Relaxed structures from a DFT study of these cases:
- a Si dangling bond (backed by three C) with added F near the interface of SiO2 on the polar faces of 4H-SiC (model 2)
- a Si dangling bond (backed by three C) near the interface of SiO2 on the polar faces of 4H-SiC (model 2)

They can include metastable forms and reference structures, such as a clean host or a free molecule. Learned potentials proposed many of the starting structures, and made any amorphous part.

A periodic cell (C91FH7O62Si119), relaxed in r2SCAN:
280
Lattice="11.0972 0 0 -0.4268 11.089 0 -0.5752 0.4311 25.8088" pbc="T T T"
C 1.584 0.622 0.673
C 9.678 1.321 0.655
C 3.684 2.869 0.694
C 8.816 4.262 0.726
C 5.816 5.071 0.698
C 2.789 5.8 0.717
C 4.959 7.997 0.749
C 7.067 10.178 0.675
C 4.117 10.986 0.687
C 6.682 2.065 0.763
C 0.7 3.564 0.803
C -0.188 6.508 0.771
C 7.953 7.256 0.763
C 1.956 8.739 0.768
C 10.096 9.478 0.771
Si 6.25 0.355 1.35
Si 3.261 1.137 1.333
Si 0.28 1.826 1.339
Si 8.391 2.545 1.339
Si 5.397 3.313 1.313
Si 7.545 5.527 1.335
Si 4.507 6.29 1.338
Si 3.677 9.23 1.302
Si 0.704 9.991 1.334
Si 8.804 10.7 1.291
Si 2.401 4.074 1.375
Si 10.504 4.781 1.398
Si 1.523 7.025 1.376
Si 9.65 7.758 1.368
Si 6.659 8.463 1.362
C 6.244 0.354 3.237
C 3.261 1.115 3.228
C 0.269 1.832 3.234
C 8.386 2.567 3.234
C 5.395 3.329 3.216
C 7.525 5.527 3.234
C 4.526 6.276 3.234
C 6.668 8.488 3.25
C 3.681 9.25 3.214
C 0.695 9.99 3.232
C 8.786 10.709 3.204
C 2.403 4.064 3.258
C 10.508 4.793 3.274
C 1.542 7.021 3.259
C 9.656 7.755 3.256
Si 1.552 0.614 3.867
Si 9.658 1.337 3.856
Si 6.672 2.088 3.852
Si 3.69 2.837 3.868
Si 0.694 3.56 3.88
Si 8.799 4.293 3.873
Si 5.813 5.047 3.857
Si 2.825 5.788 3.877
Si -0.162 6.526 3.883
Si 7.95 7.256 3.868
Si 4.954 8.006 3.854
Si 1.973 8.756 3.858
Si 10.082 9.488 3.852
Si 7.094 10.214 3.86
Si 4.107 10.964 3.857
C 9.662 1.348 5.745
C 6.665 2.096 5.743
C 5.811 5.043 5.747
C 4.952 8.002 5.741
C 1.972 8.752 5.747
C 10.087 9.489 5.741
C 7.097 10.225 5.743
C 4.104 10.968 5.746
C 1.55 0.617 5.758
C 3.685 2.832 5.76
C 0.696 3.565 5.769
C 8.8 4.297 5.758
C 2.825 5.783 5.76
C -0.155 6.524 5.763
C 7.951 7.255 5.751
Si 10.938 0.12 6.388
Si 7.951 0.87 6.367
Si 4.964 1.601 6.39
Si 1.978 2.338 6.4
Si 10.084 3.071 6.395
Si 7.091 3.817 6.393
Si 4.107 4.558 6.397
Si 1.122 5.293 6.403
Si 9.238 6.02 6.381
Si 6.237 6.767 6.37
Si 3.24 7.51 6.374
Si 0.266 8.254 6.385
Si 8.381 8.99 6.364
Si 5.382 9.73 6.364
Si 2.4 10.472 6.389
C 8.382 8.991 8.247
C 5.381 9.728 8.25
C 7.953 0.886 8.251
C 4.966 1.603 8.292
C 1.977 2.34 8.299
C 10.087 3.076 8.295
C 7.091 3.823 8.296
C 4.104 4.561 8.299
C 1.125 5.293 8.304
C 9.251 6.013 8.263
C 6.238 6.765 8.258
C 3.228 7.506 8.257
C 0.265 8.253 8.284
C 2.398 10.473 8.288
C -0.59 11.21 8.288
Si 7.971 7.245 8.837
Si 4.931 7.99 8.847
Si 7.101 10.248 8.829
Si 1.542 0.616 8.919
Si 9.654 1.356 8.916
Si 6.674 2.099 8.922
Si 3.686 2.836 8.927
Si 0.696 3.571 8.93
Si 8.804 4.304 8.924
Si 5.809 5.054 8.927
Si 2.826 5.793 8.936
Si -0.153 6.528 8.923
Si 1.971 8.745 8.909
Si 10.079 9.48 8.904
Si 4.113 10.96 8.902
C 7.979 7.237 10.684
C 4.921 7.978 10.701
C 7.106 10.255 10.674
C 1.536 0.62 10.815
C 9.651 1.353 10.816
C 6.68 2.096 10.827
C 3.687 2.838 10.821
C 0.695 3.578 10.824
C 8.8 4.308 10.824
C 5.806 5.051 10.834
C 2.825 5.8 10.849
C -0.15 6.535 10.826
C 1.981 8.751 10.802
C 10.08 9.476 10.799
C 4.12 10.957 10.792
Si 6.668 8.492 11.12
Si 6.269 0.35 11.41
Si 3.261 1.103 11.417
Si 7.519 5.566 11.424
Si 9.636 7.748 11.425
Si 3.705 9.22 11.416
Si 0.697 9.969 11.431
Si 8.782 10.702 11.406
Si 0.249 1.863 11.457
Si 8.386 2.583 11.487
Si 5.395 3.316 11.479
Si 2.404 4.07 11.475
Si 10.506 4.811 11.455
Si 4.535 6.293 11.481
Si 1.554 7.05 11.488
C 6.664 8.482 12.845
C 6.295 0.321 13.321
C 3.261 1.089 13.302
C 10.498 4.827 13.342
C 7.504 5.599 13.322
C 3.754 9.218 13.324
C 0.703 9.976 13.332
C 8.762 10.667 13.304
C 0.233 1.872 13.376
C 8.399 2.586 13.432
C 5.401 3.29 13.405
C 2.409 4.073 13.379
C 1.555 7.094 13.414
C 9.606 7.75 13.359
C 4.548 6.302 13.476
Si 1.531 0.631 13.841
Si 7.042 9.979 13.842
Si 7.776 7.432 13.859
Si 5.201 8.072 13.887
Si 10.07 9.462 13.884
Si 4.158 10.953 13.857
Si 9.641 1.264 14.018
Si 6.699 2.028 14.003
Si 3.669 2.798 13.974
Si 0.677 3.614 14.001
Si 8.786 4.378 13.966
Si 5.843 5.039 13.982
Si -0.18 6.555 13.97
Si 2.053 8.842 14.039
Si 2.799 5.817 14.052
C 6.68 8.509 15.165
F 1.445 0.682 15.432
O 9.979 9.434 15.514
O 4.245 10.921 15.486
O 9.704 0.908 15.648
O 6.763 1.89 15.634
O 3.594 2.646 15.594
O 0.678 3.878 15.645
O 8.656 4.555 15.604
O 6.04 5.022 15.617
O -0.056 6.424 15.608
O 2.498 5.757 15.694
O 2.245 9.24 15.673
Si 1.002 5.367 16.275
H 6.699 8.523 16.25
Si 7.365 4.835 16.549
Si 3.201 10.274 16.541
Si 9.597 10.627 16.512
Si 3.585 2.044 17.089
Si 6.615 2.144 17.225
O 3.027 0.511 17.287
O 8.321 10.206 17.446
O 7.562 6.096 17.518
O -0.262 10.767 17.532
O 7.151 3.617 17.563
O 4.098 9.497 17.628
O 5.084 2.027 17.668
O 0.828 5.479 17.873
O 2.747 3.099 17.993
O 7.483 1.202 18.17
O 5.786 7.675 18.489
Si 7.916 11.086 18.756
O 0.725 1.824 18.869
Si 6.925 6.621 18.903
Si 4.496 8.558 18.856
Si 0.157 0.361 18.984
O 3.261 7.564 19.086
Si 1.914 2.77 19.339
O 9.714 0.452 19.484
Si 0.547 5.403 19.471
O 8.103 7.449 19.607
O 6.369 5.457 19.915
O 10.113 5.768 19.882
O -0.5 8.36 19.94
O 7.052 10.367 19.904
O 1.09 3.986 19.988
O 0.668 10.659 20.044
O 3.797 5.253 20.281
Si 9.51 7.216 20.325
O 4.752 9.332 20.26
O 5.305 0.796 20.361
O 2.92 2.103 20.406
O 1.414 6.43 20.363
Si 2.994 6.648 20.376
Si 5.69 10.553 20.753
Si 5.233 4.83 20.899
Si 0.191 9.433 20.952
Si 4.346 1.851 21.11
O 5.217 3.224 21.084
O 3.493 7.384 21.721
O 1.393 8.851 21.84
O 9.188 7.441 21.905
O 10.131 9.897 21.993
O 6.025 10.613 22.343
O 5.375 5.425 22.407
O 3.982 1.204 22.556
Si 2.704 8.415 22.664
Si 9.344 8.768 22.829
O 3.546 9.721 23.096
O 7.994 9.389 23.418
Si 6.99 10.639 23.639
Si 3.093 11.181 23.626
O 8.139 0.996 23.771
Si 5.5 4.704 23.842
O 1.477 11.057 23.865
O 4.577 3.37 24.035
O 7.014 4.193 23.961
O -0.427 1.143 24.085
O 1.888 2.493 24.125
O 2.697 4.935 24.059
O 2.444 7.633 24.051
O 10.229 8.31 24.105
O 9.358 3.373 24.203
O 0.445 6.025 24.233
O 8.956 6.013 24.213
Si 1.087 1.157 24.622
Si 9.279 1.801 24.596
Si 3.068 3.466 24.654
Si 8.386 4.581 24.693
Si 1.988 6.225 24.691
Si 10.252 6.83 24.753
O 5.217 5.773 25.049
O 6.228 10.382 25.047
O 4.143 0.557 25.052
H 6.102 2.439 25.479
H 0.122 4.017 25.517
H 7.358 7.714 25.476
H 4.42 8.416 25.463
H 1.346 9.156 25.483
H 9.547 9.866 25.488

A periodic cell (C91FH7O62Si119), relaxed in HSE06:
280
Lattice="11.0972 0 0 -0.4268 11.089 0 -0.5752 0.4311 25.8088" pbc="T T T"
C 1.584 0.625 0.692
C 9.677 1.32 0.669
C 3.684 2.873 0.715
C 8.815 4.262 0.745
C 5.816 5.074 0.705
C 2.789 5.805 0.734
C 7.069 10.177 0.673
C 4.116 10.985 0.691
C 6.681 2.067 0.78
C 0.698 3.565 0.819
C -0.189 6.51 0.788
C 7.954 7.256 0.782
C 4.959 7.999 0.768
C 1.957 8.741 0.786
C 10.097 9.477 0.788
Si 3.264 1.138 1.347
Si 5.398 3.318 1.33
Si 3.678 9.233 1.322
Si 8.802 10.699 1.304
Si 6.25 0.354 1.358
Si 0.279 1.827 1.354
Si 8.391 2.544 1.355
Si 2.399 4.077 1.391
Si 10.503 4.782 1.414
Si 7.543 5.527 1.352
Si 4.508 6.292 1.355
Si 1.523 7.027 1.393
Si 9.65 7.759 1.387
Si 6.66 8.466 1.376
Si 0.704 9.993 1.351
C 6.244 0.354 3.245
C 3.262 1.116 3.239
C 0.269 1.833 3.246
C 8.386 2.567 3.245
C 5.395 3.331 3.228
C 7.524 5.528 3.247
C 4.525 6.276 3.247
C 3.681 9.252 3.228
C 0.695 9.991 3.245
C 8.786 10.709 3.214
C 2.402 4.065 3.27
C 10.507 4.795 3.287
C 1.542 7.022 3.272
C 9.656 7.756 3.271
C 6.668 8.489 3.261
Si 1.552 0.615 3.876
Si 9.658 1.337 3.864
Si 6.671 2.089 3.859
Si 3.69 2.838 3.876
Si 0.694 3.561 3.889
Si 8.798 4.293 3.881
Si 5.813 5.048 3.868
Si 2.824 5.789 3.887
Si -0.162 6.527 3.893
Si 7.949 7.257 3.877
Si 4.953 8.007 3.862
Si 1.972 8.758 3.867
Si 10.082 9.489 3.86
Si 7.093 10.215 3.868
Si 4.108 10.966 3.866
C 9.662 1.348 5.75
C 6.665 2.096 5.746
C 4.951 8.003 5.746
C 10.086 9.49 5.747
C 7.097 10.226 5.748
C 1.55 0.618 5.764
C 3.685 2.833 5.765
C 0.695 3.566 5.774
C 8.799 4.297 5.763
C 5.811 5.043 5.754
C 2.824 5.783 5.765
C -0.155 6.525 5.77
C 7.951 7.256 5.757
C 1.971 8.753 5.752
C 4.104 10.969 5.752
Si 10.938 0.121 6.391
Si 7.951 0.872 6.369
Si 4.964 1.602 6.393
Si 1.978 2.339 6.403
Si 10.084 3.071 6.397
Si 7.091 3.817 6.396
Si 4.106 4.559 6.401
Si 1.121 5.293 6.406
Si 9.238 6.02 6.382
Si 6.236 6.767 6.373
Si 3.239 7.51 6.376
Si 0.265 8.255 6.388
Si 8.381 8.991 6.365
Si 5.382 9.731 6.366
Si 2.4 10.473 6.392
C 7.953 0.888 8.248
C 8.381 8.991 8.244
C 5.381 9.729 8.247
C 4.965 1.604 8.291
C 1.977 2.341 8.299
C 10.087 3.076 8.294
C 7.091 3.823 8.295
C 4.104 4.561 8.298
C 1.124 5.294 8.303
C 9.252 6.012 8.261
C 6.237 6.765 8.256
C 3.226 7.505 8.254
C 0.264 8.254 8.282
C 2.397 10.474 8.287
C -0.591 11.211 8.287
Si 7.972 7.245 8.829
Si 4.929 7.989 8.838
Si 7.101 10.25 8.82
Si 1.541 0.616 8.916
Si 9.653 1.356 8.912
Si 6.674 2.1 8.919
Si 3.685 2.837 8.924
Si 0.696 3.572 8.927
Si 8.803 4.304 8.919
Si 5.808 5.054 8.923
Si 2.825 5.794 8.933
Si -0.154 6.528 8.919
Si 1.97 8.745 8.905
Si 10.078 9.481 8.9
Si 4.112 10.96 8.897
C 7.981 7.237 10.673
C 4.918 7.977 10.688
C 7.105 10.257 10.662
C 1.535 0.62 10.809
C 9.649 1.354 10.809
C 6.679 2.097 10.82
C 3.686 2.838 10.814
C 0.694 3.579 10.818
C 8.798 4.309 10.815
C 5.804 5.051 10.827
C 2.824 5.8 10.842
C -0.152 6.536 10.819
C 1.98 8.751 10.793
C 10.079 9.477 10.792
C 4.119 10.958 10.784
Si 6.667 8.493 11.095
Si 6.268 0.35 11.399
Si 3.26 1.103 11.407
Si 0.247 1.864 11.447
Si 10.504 4.812 11.444
Si 7.517 5.567 11.411
Si 9.634 7.75 11.416
Si 3.705 9.22 11.402
Si 0.696 9.968 11.421
Si 8.78 10.702 11.395
Si 8.385 2.584 11.477
Si 5.394 3.316 11.47
Si 2.403 4.07 11.466
Si 4.533 6.294 11.471
Si 1.553 7.05 11.476
C 6.663 8.483 12.818
C 6.296 0.319 13.304
C 3.262 1.087 13.289
C 10.494 4.828 13.33
C 7.502 5.603 13.304
C 9.602 7.752 13.346
C 3.755 9.214 13.304
C 0.701 9.974 13.319
C 8.758 10.667 13.289
C 0.231 1.874 13.362
C 8.399 2.588 13.417
C 5.4 3.291 13.393
C 2.408 4.072 13.368
C 1.552 7.095 13.397
C 4.544 6.305 13.456
Si 1.53 0.63 13.822
Si 7.772 7.435 13.833
Si 7.04 9.976 13.816
Si 4.159 10.948 13.837
Si 5.203 8.072 13.859
Si 10.066 9.465 13.871
Si 9.639 1.265 13.999
Si 6.7 2.028 13.984
Si 3.669 2.795 13.962
Si 0.675 3.617 13.984
Si 8.779 4.382 13.95
Si 5.84 5.044 13.959
Si 2.795 5.818 14.033
Si -0.182 6.556 13.952
Si 2.055 8.84 14.018
C 6.679 8.508 15.129
F 1.444 0.68 15.409
O 9.97 9.444 15.5
O 4.252 10.902 15.462
O 9.701 0.911 15.626
O 6.77 1.888 15.611
O 3.595 2.634 15.581
O 0.674 3.885 15.623
O 8.637 4.561 15.586
O 6.032 5.042 15.592
O -0.057 6.427 15.587
O 2.254 9.226 15.649
O 2.493 5.76 15.671
H 6.695 8.521 16.213
Si 0.999 5.371 16.252
Si 7.346 4.843 16.529
Si 3.212 10.252 16.516
Si 9.592 10.639 16.497
Si 3.593 2.015 17.069
Si 6.617 2.141 17.199
O 3.032 0.486 17.257
O 8.319 10.226 17.436
O 7.113 3.626 17.534
O 7.543 6.089 17.513
O -0.272 10.784 17.521
O 5.093 1.981 17.639
O 4.104 9.476 17.605
O 0.825 5.478 17.849
O 2.768 3.06 17.991
O 7.509 1.232 18.15
O 5.803 7.681 18.501
Si 7.92 11.108 18.745
Si 4.511 8.563 18.849
O 0.742 1.809 18.892
Si 6.927 6.611 18.906
Si 0.154 0.355 18.981
O 3.284 7.566 19.088
Si 1.933 2.757 19.339
Si 0.562 5.399 19.449
O 9.715 0.462 19.478
O 8.118 7.419 19.604
O 6.37 5.458 19.927
O 10.132 5.749 19.881
O -0.499 8.335 19.949
O 7.051 10.4 19.893
O 1.115 3.988 19.96
O 0.65 10.634 20.036
O 4.762 9.356 20.241
O 3.809 5.266 20.302
O 1.427 6.43 20.334
Si 9.518 7.189 20.33
O 5.313 0.815 20.389
O 2.929 2.109 20.424
Si 3.003 6.657 20.375
Si 5.698 10.568 20.754
Si 5.239 4.839 20.92
Si 0.179 9.416 20.955
Si 4.349 1.861 21.136
O 5.215 3.236 21.113
O 3.484 7.402 21.72
O 9.187 7.416 21.907
O 1.379 8.85 21.851
O 10.116 9.873 21.992
O 6.036 10.609 22.344
O 5.38 5.433 22.428
O 3.982 1.211 22.579
Si 2.692 8.42 22.67
Si 9.333 8.744 22.828
O 3.527 9.728 23.101
O 7.984 9.368 23.414
Si 6.998 10.628 23.643
Si 3.087 11.186 23.642
O 8.156 0.978 23.78
Si 5.499 4.712 23.862
O 1.475 11.071 23.884
O 7.01 4.2 23.983
O -0.42 1.159 24.103
O 4.575 3.382 24.06
O 2.696 4.941 24.083
O 2.441 7.633 24.055
O 10.21 8.299 24.112
O 1.895 2.5 24.151
O 9.345 3.368 24.219
O 8.959 6.004 24.234
O 0.445 6.028 24.256
Si 1.09 1.168 24.643
Si 9.279 1.798 24.61
Si 3.068 3.476 24.678
Si 8.383 4.578 24.712
Si 1.987 6.232 24.708
Si 10.249 6.827 24.771
O 4.139 0.535 25.072
O 5.218 5.769 25.076
O 6.251 10.381 25.06
H 6.1 2.45 25.497
H 0.119 4.02 25.533
H 7.361 7.712 25.496
H 4.416 8.418 25.483
H 1.349 9.157 25.503
H 9.551 9.858 25.507

A periodic cell (C91FH8O62Si119, charge -1), relaxed in r2SCAN:
281
Lattice="11.0972 0 0 -0.4268 11.089 0 -0.5752 0.4311 25.8088" pbc="T T T"
C 9.678 1.319 0.648
C 1.587 0.622 0.664
C 3.688 2.865 0.687
C 8.812 4.258 0.713
C 5.819 5.068 0.696
C 2.791 5.797 0.71
C 4.963 7.995 0.733
C 7.069 10.177 0.677
C 4.12 10.984 0.682
C 6.682 2.063 0.76
C 0.701 3.558 0.784
C -0.189 6.506 0.759
C 7.95 7.254 0.751
C 1.957 8.738 0.757
C 10.093 9.479 0.751
Si 3.263 1.133 1.334
Si 0.282 1.825 1.337
Si 8.391 2.542 1.338
Si 5.398 3.311 1.317
Si 7.547 5.526 1.336
Si 4.512 6.291 1.332
Si 3.681 9.226 1.294
Si 0.701 9.99 1.325
Si 8.805 10.698 1.293
Si 6.251 0.353 1.353
Si 2.399 4.067 1.368
Si 10.505 4.773 1.386
Si 1.524 7.024 1.377
Si 9.646 7.761 1.355
Si 6.659 8.46 1.362
C 6.245 0.353 3.236
C 3.262 1.108 3.225
C 0.268 1.829 3.227
C 8.386 2.562 3.23
C 5.396 3.326 3.216
C 2.403 4.05 3.239
C 7.53 5.524 3.231
C 4.536 6.274 3.216
C 9.647 7.761 3.232
C 6.667 8.487 3.244
C 3.689 9.249 3.194
C 0.688 9.992 3.213
C 8.786 10.708 3.2
C 10.506 4.779 3.25
C 1.542 7.016 3.253
Si 1.976 8.769 3.842
Si 1.548 0.61 3.868
Si 9.659 1.334 3.859
Si 6.673 2.084 3.857
Si 3.688 2.829 3.87
Si 0.695 3.557 3.882
Si 8.803 4.287 3.873
Si 5.818 5.046 3.859
Si 2.838 5.772 3.862
Si -0.182 6.518 3.86
Si 7.95 7.258 3.869
Si 4.954 8.003 3.857
Si 10.082 9.484 3.854
Si 7.095 10.211 3.863
Si 4.109 10.957 3.859
C 9.662 1.345 5.747
C 6.668 2.089 5.745
C 5.829 5.034 5.748
C 2.887 5.72 5.7
C -0.247 6.494 5.692
C 4.952 7.999 5.738
C 1.99 8.824 5.687
C 10.083 9.489 5.738
C 7.097 10.223 5.746
C 4.116 10.968 5.747
C 1.546 0.626 5.759
C 3.691 2.811 5.761
C 0.695 3.561 5.765
C 8.795 4.279 5.758
C 7.936 7.257 5.751
Si 10.936 0.111 6.389
Si 7.955 0.865 6.369
Si 4.97 1.59 6.39
Si 1.972 2.341 6.401
Si 10.093 3.068 6.396
Si 7.098 3.807 6.392
Si 4.124 4.538 6.38
Si 1.124 5.316 6.402
Si 9.215 6.01 6.363
Si 6.229 6.769 6.371
Si 3.219 7.499 6.378
Si 0.278 8.229 6.386
Si 8.386 8.988 6.366
Si 5.383 9.719 6.366
Si 2.403 10.485 6.373
F 1.523 7.008 7.02
C 7.956 0.882 8.258
C 4.969 1.596 8.296
C 1.979 2.325 8.307
C 10.084 3.065 8.305
C 7.096 3.816 8.299
C 4.113 4.549 8.295
C 9.249 6.007 8.26
C 6.252 6.761 8.265
C 3.304 7.522 8.304
C 0.213 8.298 8.338
C 8.374 8.993 8.256
C 5.39 9.731 8.258
C 2.4 10.472 8.286
C -0.595 11.215 8.298
C 1.111 5.22 8.356
Si 7.98 7.241 8.838
Si 7.101 10.248 8.834
Si 1.543 0.605 8.922
Si 9.654 1.354 8.923
Si 6.676 2.094 8.921
Si 3.686 2.829 8.924
Si 8.808 4.301 8.922
Si 5.812 5.05 8.922
Si 2.834 5.784 8.943
Si -0.157 6.52 8.936
Si 4.966 7.994 8.875
Si 1.975 8.744 8.92
Si 10.058 9.498 8.936
Si 4.112 10.953 8.901
Si 0.692 3.536 8.963
C 7.985 7.234 10.694
C 4.942 7.979 10.73
C 7.108 10.253 10.686
C 1.538 0.611 10.826
C 9.654 1.348 10.835
C 6.682 2.091 10.832
C 3.687 2.831 10.826
C 8.802 4.304 10.832
C 5.81 5.046 10.838
C -0.152 6.526 10.848
C 1.984 8.749 10.82
C 10.071 9.483 10.834
C 4.12 10.952 10.799
C 0.692 3.554 10.86
C 2.832 5.791 10.862
Si 6.681 8.491 11.138
Si 6.269 0.345 11.412
Si 3.258 1.095 11.426
Si 7.523 5.562 11.427
Si 9.638 7.745 11.437
Si 3.71 9.214 11.422
Si 0.698 9.967 11.448
Si 8.778 10.703 11.428
Si 0.256 1.844 11.489
Si 8.389 2.58 11.49
Si 5.396 3.311 11.474
Si 2.404 4.062 11.48
Si 10.508 4.8 11.468
Si 4.54 6.29 11.483
Si 1.558 7.043 11.489
C 6.678 8.482 12.864
C 6.298 0.315 13.328
C 3.268 1.084 13.314
C 7.506 5.594 13.333
C 3.757 9.213 13.336
C 0.704 9.966 13.349
C 8.763 10.666 13.33
C 0.241 1.857 13.418
C 8.4 2.581 13.441
C 5.403 3.287 13.403
C 2.409 4.068 13.387
C 10.496 4.816 13.363
C 1.557 7.083 13.421
C 9.607 7.744 13.377
C 4.551 6.299 13.48
Si 1.545 0.613 13.934
Si 7.781 7.427 13.875
Si 5.206 8.068 13.893
Si 10.075 9.456 13.892
Si 7.046 9.977 13.858
Si 4.162 10.95 13.86
Si 9.645 1.264 14.028
Si 6.698 2.024 13.999
Si 3.672 2.795 13.963
Si 0.679 3.604 14.012
Si 8.782 4.369 13.978
Si 5.84 5.035 13.977
Si -0.179 6.547 13.977
Si 2.051 8.83 14.035
Si 2.804 5.811 14.052
C 6.678 8.505 15.182
H 1.523 0.613 15.402
O 9.985 9.431 15.528
O 4.253 10.907 15.494
O 6.756 1.888 15.635
O 3.595 2.672 15.591
O 8.632 4.526 15.623
O 6.017 5.016 15.617
O -0.053 6.417 15.618
O 9.712 0.915 15.666
O 0.688 3.869 15.661
O 2.506 5.755 15.7
O 2.235 9.228 15.679
Si 1.012 5.364 16.276
H 6.689 8.518 16.267
Si 3.178 10.278 16.524
Si 9.596 10.629 16.512
Si 7.333 4.819 16.552
Si 3.567 2.045 17.067
O 2.93 0.532 17.185
Si 6.589 2.125 17.222
O 7.537 6.086 17.514
O 8.334 10.201 17.461
O -0.246 10.805 17.512
O 7.079 3.613 17.576
O 5.059 1.946 17.66
O 4.048 9.555 17.672
O 0.841 5.479 17.877
O 2.757 3.1 17.996
O 7.483 1.202 18.166
O 5.787 7.716 18.469
Si 7.92 11.092 18.759
O 0.73 1.84 18.883
Si 6.912 6.643 18.887
Si 4.49 8.582 18.858
Si 0.164 0.375 18.976
O 3.273 7.564 19.083
Si 1.925 2.783 19.345
O 9.721 0.465 19.477
Si 0.552 5.411 19.47
O 8.108 7.46 19.577
O 6.348 5.496 19.913
O 10.116 5.774 19.873
O -0.498 8.365 19.926
O 7.061 10.376 19.913
O 1.102 3.999 19.996
O 0.67 10.661 20.03
O 3.785 5.252 20.284
Si 9.508 7.223 20.308
O 4.759 9.34 20.268
O 5.317 0.806 20.358
O 2.929 2.108 20.407
O 1.414 6.446 20.359
Si 2.995 6.655 20.375
Si 5.696 10.562 20.76
Si 5.228 4.843 20.899
Si 0.194 9.435 20.943
Si 4.356 1.858 21.111
O 5.225 3.234 21.069
O 3.498 7.393 21.715
O 1.399 8.856 21.826
O 9.176 7.446 21.884
O 10.131 9.895 21.981
O 6.024 10.623 22.346
O 5.37 5.431 22.406
O 3.993 1.203 22.55
Si 2.704 8.419 22.663
Si 9.342 8.766 22.819
O 3.546 9.725 23.089
O 7.991 9.388 23.399
Si 6.996 10.643 23.641
Si 3.096 11.186 23.625
O 8.151 0.995 23.757
Si 5.504 4.701 23.839
O 7.02 4.192 23.935
O 1.479 11.063 23.851
O 4.579 3.369 24.02
O 2.443 7.631 24.041
O -0.421 1.149 24.075
O 1.896 2.494 24.113
O 2.702 4.935 24.053
O 10.23 8.302 24.086
O 9.357 3.371 24.192
O 0.449 6.025 24.219
O 8.96 6.008 24.198
Si 1.091 1.161 24.62
Si 9.284 1.801 24.597
Si 3.072 3.466 24.653
Si 8.385 4.579 24.686
Si 1.989 6.222 24.691
Si 10.254 6.825 24.748
O 4.146 0.56 25.046
O 5.227 5.766 25.044
O 6.236 10.387 25.043
H 4.43 8.414 25.448
H 6.1 2.435 25.477
H 0.125 4.004 25.499
H 7.343 7.705 25.464
H 1.344 9.151 25.473
H 9.539 9.878 25.469
